Relaxed structures: I-42d SiO2(101) on R-3c InF3(0001)

2 cells of SiO2(101) on 2 of InF3(0001), with [010] along [11-20]; the film is strained by +4.0% and +0.2% in the plane and −0.1% along its normal. The learned potential PET-MAD placed the film on the substrate, for up to three pairs of terminations. DFT then relaxed up to 6 Å on each side of the interface, with the rest of the substrate held and the rest of the film rigid, and the same atoms of each slab alone.

The interface (48 F, 16 In, 40 O and 20 Si atoms), relaxed in r2SCAN+rVV10:
124
Lattice="-2.5413 4.4017 0 -7.6241 -4.4017 0 0 0 53.76" pbc="T T F"
F -7.574 -0.059 7.025
F -2.084 1.088 7.126
F -2.796 3.577 7.131
F -6.876 -2.542 7.284
F -5.333 1.786 7.264
F -4.351 -0.766 7.44
In -8.661 -1.655 7.876
In -4.901 -2.673 8.031
In -2.245 -0.776 7.974
F -8.604 -0.086 9.377
F -0.878 1.467 9.536
F -3.448 3.019 9.524
F -5.869 -1.537 9.565
F -6.116 1.396 9.642
F -3.274 -0.027 9.67
In -5.061 -0.015 10.749
In -0.014 0.021 10.794
F -6.756 -2.97 11.996
F -4.277 -1.467 11.996
F -6.756 0.036 11.996
F -1.673 0.036 11.996
F -4.215 1.431 11.996
F -1.736 2.934 11.996
In -5.083 -2.934 13.231
In -2.541 1.467 13.231
F -5.951 -1.503 14.466
F -8.43 0 14.466
F -3.347 0 14.466
F -5.951 1.503 14.466
F -0.868 1.503 14.466
F -3.409 2.898 14.466
In -7.624 -1.467 15.701
In -2.541 -1.467 15.701
F -6.819 -2.934 16.936
F -9.297 -1.431 16.936
F -4.215 -1.431 16.936
F -6.756 -0.036 16.936
F -1.673 -0.036 16.936
F -4.277 1.467 16.936
In -5.083 0 18.172
In 0 0 18.172
F -5.888 -1.467 19.407
F -8.492 0.036 19.407
F -3.409 0.036 19.407
F -5.951 1.431 19.407
F -0.868 1.431 19.407
F -3.347 2.934 19.407
In -2.587 1.504 20.592
In -7.575 1.401 20.698
F -6.882 -3.237 21.582
F -4.166 -1.447 21.738
F -1.728 0.008 21.715
F -4.122 1.738 22.019
F -1.579 2.669 21.994
F -6.713 0.219 22.291
In -2.621 -1.23 23.147
In -7.91 -2.729 23.27
F -5.971 -2.282 23.821
F -4.039 -0.036 24.031
F -1.159 0.044 24.105
F -8.164 -0.974 24.316
In -6.126 -0.21 24.379
F -5.794 1.84 24.543
O -6.048 -0.735 26.293
F -3.674 3.535 26.448
Si -6.327 -0.348 27.805
Si -1.256 -0.418 27.958
O -1.003 1.171 28.026
O -6.195 1.257 28.006
O -7.822 -0.75 28.313
O -2.743 -0.717 28.462
O -5.295 -1.15 28.782
O -2.713 3.12 28.775
Si -8.828 -1.863 28.874
Si -3.838 -1.825 28.9
O -8.567 -2.219 30.43
O -6.096 2.165 30.437
Si -8.806 -1.793 31.964
Si -3.728 -1.794 31.968
O -8.589 -0.195 32.098
O -3.498 -0.196 32.1
O -5.232 -2.104 32.466
O -2.691 2.297 32.466
O -7.755 -2.65 32.856
O -5.214 1.752 32.856
Si -6.253 -3.251 32.962
Si -3.712 1.151 32.962
O -8.467 0.777 34.496
O -3.384 0.777 34.496
Si -6.088 -3.155 36.03
Si -3.546 1.246 36.03
O -5.856 -1.555 36.139
O -3.314 2.847 36.139
O -7.592 -3.467 36.524
O -5.05 0.935 36.524
O -7.573 0.389 36.913
O -2.491 0.389 36.913
Si -6.071 -0.211 37.02
Si -0.988 -0.211 37.02
O -5.744 -0.585 38.554
O -3.202 3.817 38.554
Si -5.906 -0.116 40.088
Si -0.823 -0.116 40.088
O -8.215 -2.917 40.196
O -5.674 1.485 40.196
O -7.41 -0.427 40.581
O -2.327 -0.427 40.581
O -4.85 -0.973 40.971
O -2.309 3.429 40.971
Si -8.43 -1.573 41.078
Si -3.348 -1.573 41.078
O -8.204 -1.98 42.624
O -5.567 2.47 42.632
Si -3.455 -1.663 44.158
Si -8.369 -1.483 44.153
O -8.383 0.105 44.218
O -4.956 -1.892 44.51
O -3.034 -0.094 44.503
O -2.341 2.502 44.586
Si -3.428 1.405 44.697
O -4.911 1.82 45.013
O -7.421 -2.34 45.093
Si -5.927 -3.027 45.305
O -8.004 1.03 46.727

The strained slab of I-42d SiO2(101) alone (40 O and 20 Si atoms), relaxed in r2SCAN+rVV10:
60
Lattice="-2.5413 4.4017 0 -7.6241 -4.4017 0 0 0 33.6" pbc="T T F"
O -5.719 -0.745 6.817
O -7.963 -1.767 8.092
Si -6.543 -0.834 8.095
O -3.079 -1.713 8.19
Si -4.198 3.176 8.58
O -2.952 2.236 8.699
O -1.327 0.277 8.818
O -7.136 0.543 8.816
Si -1.355 1.91 9.035
Si -4.3 -2.349 9.175
O -5.634 -1.492 9.362
O -8.716 -2.239 10.59
O -5.997 2.191 10.593
Si -8.824 -1.789 12.131
Si -3.738 -1.79 12.126
O -8.603 -0.193 12.245
O -3.505 -0.19 12.248
O -5.245 -2.101 12.623
O -2.703 2.3 12.623
O -7.768 -2.647 13.012
O -5.226 1.755 13.012
Si -6.265 -3.248 13.119
Si -3.724 1.154 13.119
O -8.479 0.781 14.653
O -3.397 0.781 14.653
Si -6.1 -3.152 16.187
Si -3.559 1.25 16.187
O -5.868 -1.552 16.295
O -3.327 2.85 16.295
O -7.604 -3.463 16.68
O -5.063 0.938 16.68
O -7.586 0.392 17.07
O -2.503 0.393 17.07
Si -6.083 -0.208 17.177
Si -1.001 -0.208 17.177
O -5.756 -0.582 18.71
O -3.215 3.82 18.71
Si -5.918 -0.113 20.244
Si -0.836 -0.113 20.244
O -8.227 -2.914 20.353
O -5.686 1.488 20.353
O -7.422 -0.424 20.738
O -2.339 -0.424 20.738
O -4.862 -0.97 21.128
O -2.321 3.432 21.128
Si -8.443 -1.57 21.234
Si -3.36 -1.57 21.234
O -8.217 -1.977 22.78
O -5.579 2.473 22.789
Si -3.467 -1.659 24.314
Si -8.382 -1.48 24.31
O -8.395 0.109 24.375
O -4.969 -1.889 24.666
O -3.047 -0.091 24.66
O -2.353 2.505 24.743
Si -3.441 1.408 24.854
O -7.434 -2.337 25.25
O -4.923 1.823 25.17
Si -5.94 -3.023 25.462
O -8.017 1.033 26.884

The interface (48 F, 16 In, 40 O and 20 Si atoms), relaxed in r2SCAN+rVV10:
124
Lattice="-2.5413 4.4017 0 -7.6241 -4.4017 0 0 0 53.76" pbc="T T F"
F -7.574 -0.059 6.748
F -2.084 1.088 6.85
F -2.796 3.577 6.854
F -6.876 -2.542 7.008
F -5.333 1.786 6.988
F -4.351 -0.766 7.164
In -8.661 -1.655 7.6
In -2.245 -0.776 7.698
In -4.901 -2.673 7.755
F -8.604 -0.086 9.101
F -3.448 3.019 9.248
F -5.869 -1.537 9.289
F -0.878 1.467 9.26
F -3.274 -0.027 9.394
F -6.116 1.396 9.366
In -5.061 -0.015 10.473
In -0.014 0.021 10.518
F -6.756 -2.97 11.72
F -4.277 -1.467 11.72
F -6.756 0.036 11.72
F -1.673 0.036 11.72
F -4.215 1.431 11.72
F -1.736 2.934 11.72
In -5.083 -2.934 12.955
In -2.541 1.467 12.955
F -5.951 -1.503 14.19
F -8.43 0 14.19
F -3.347 0 14.19
F -5.951 1.503 14.19
F -0.868 1.503 14.19
F -3.409 2.898 14.19
In -7.624 -1.467 15.425
In -2.541 -1.467 15.425
F -6.819 -2.934 16.66
F -9.297 -1.431 16.66
F -4.215 -1.431 16.66
F -6.756 -0.036 16.66
F -1.673 -0.036 16.66
F -4.277 1.467 16.66
In -5.083 0 17.895
In 0 0 17.895
F -5.888 -1.467 19.13
F -8.492 0.036 19.13
F -3.409 0.036 19.13
F -5.951 1.431 19.13
F -0.868 1.431 19.13
F -3.347 2.934 19.13
In -2.531 1.418 20.306
In -5.09 -2.872 20.44
F -9.301 -1.304 21.125
F -4.212 1.557 21.44
F -7.083 0.035 21.732
F -6.787 -2.711 21.815
F -4.005 -1.608 21.765
F -1.728 0.279 21.903
In -8.163 -1.435 22.782
In -4.701 2.872 22.938
F -2.56 2.922 23.456
F -5.038 1.126 23.95
F -7.02 -0.876 24.301
F -3.059 -0.517 24.456
In -5.067 -0.556 25.208
O -5.03 -2.545 25.416
F -8.783 -2.257 25.657
F -3.073 3.722 26.116
Si -9.366 -1.254 26.734
O -5.75 0.439 26.794
Si -7.216 1.089 26.782
O -8.349 -0.08 27.062
O -4.78 -2.267 28.027
O -2.113 2.264 28.021
Si -5.038 -1.936 29.567
Si -2.439 2.427 29.595
O -6.521 -1.306 29.731
O -3.965 2.922 29.772
O -3.967 -0.862 30.131
O -9.089 -0.858 30.227
O -2.175 1.02 30.333
O -7.414 1.125 30.464
Si -7.574 -0.469 30.616
Si -2.458 -0.548 30.586
O -7.32 -0.86 32.162
O -2.237 -0.86 32.162
Si -7.645 -0.485 33.697
Si -2.562 -0.485 33.697
O -9.147 0.114 33.805
O -4.064 0.114 33.805
O -6.623 0.662 34.19
O -1.541 0.662 34.19
O -7.431 -1.828 34.58
O -4.889 2.574 34.58
Si -7.662 -3.429 34.686
Si -5.12 0.972 34.686
O -7.502 -3.9 36.22
O -4.96 0.502 36.22
Si -7.827 -3.525 37.754
Si -5.286 0.877 37.754
O -6.788 1.476 37.862
O -1.705 1.476 37.862
O -6.805 -2.378 38.247
O -4.264 2.024 38.247
O -5.071 -0.466 38.637
O -2.53 3.936 38.637
Si -5.302 -2.067 38.744
Si -2.761 2.335 38.744
O -5.142 -2.537 40.278
O -2.601 1.864 40.278
Si -5.186 -1.776 41.675
O -4.02 -0.685 41.738
Si -2.614 2.456 41.789
O -6.572 -1.032 41.936
O -9.127 -0.768 42.04
O -4.022 3.169 42.064
Si -2.723 -0.434 42.682
Si -7.764 -0.376 42.803
O -2.42 1.154 42.758
O -7.459 1.393 42.85
O -3.148 -1.154 44.075
O -7.792 -0.834 44.311
Si -4.191 -2.313 44.496
O -5.995 0.812 45.056
O -5.498 -1.753 45.165
Si -6.675 -0.657 45.581
O -7.245 -0.671 46.993

The strained slab of I-42d SiO2(101) alone (40 O and 20 Si atoms), relaxed in r2SCAN+rVV10:
60
Lattice="-2.5413 4.4017 0 -7.6241 -4.4017 0 0 0 35.84" pbc="T T F"
O -5.233 -2.493 7.143
Si -5.582 -2.957 8.53
O -7.818 -0.139 9.02
O -7.212 -2.842 9.073
Si -8.007 -1.585 9.545
O -4.9 -2.135 9.855
O -1.878 2.474 10.044
Si -5.316 -1.92 11.349
O -6.957 -1.297 11.336
Si -2.686 2.467 11.445
O -4.219 2.987 11.402
O -4.279 -0.952 12.127
O -2.597 0.998 12.079
O -7.886 1.12 12.227
Si -2.707 -0.579 12.348
O -9.437 -0.939 12.388
Si -7.908 -0.461 12.453
O -7.301 -0.867 13.876
O -2.219 -0.867 13.876
Si -7.627 -0.492 15.41
Si -2.544 -0.492 15.41
O -9.129 0.107 15.518
O -4.046 0.107 15.518
O -6.605 0.654 15.903
O -1.522 0.654 15.903
O -7.412 -1.835 16.293
O -4.871 2.566 16.293
Si -7.643 -3.437 16.4
Si -5.102 0.965 16.4
O -7.483 -3.907 17.933
O -4.942 0.495 17.933
Si -7.809 -3.532 19.468
Si -5.267 0.87 19.468
O -6.769 1.469 19.576
O -1.687 1.469 19.576
O -6.787 -2.385 19.961
O -4.246 2.016 19.961
O -5.053 -0.473 20.351
O -2.512 3.928 20.351
Si -5.284 -2.075 20.457
Si -2.743 2.327 20.457
O -5.124 -2.545 21.991
O -2.583 1.857 21.991
Si -5.168 -1.783 23.388
O -4.002 -0.692 23.452
Si -2.596 2.448 23.503
O -6.554 -1.039 23.649
O -9.109 -0.775 23.754
O -4.004 3.162 23.777
Si -2.705 -0.442 24.396
Si -7.746 -0.384 24.516
O -2.401 1.146 24.472
O -7.441 1.385 24.564
O -3.13 -1.162 25.789
O -7.773 -0.841 26.024
Si -4.173 -2.32 26.21
O -5.977 0.804 26.769
O -5.479 -1.76 26.878
Si -6.657 -0.664 27.294
O -7.227 -0.679 28.707
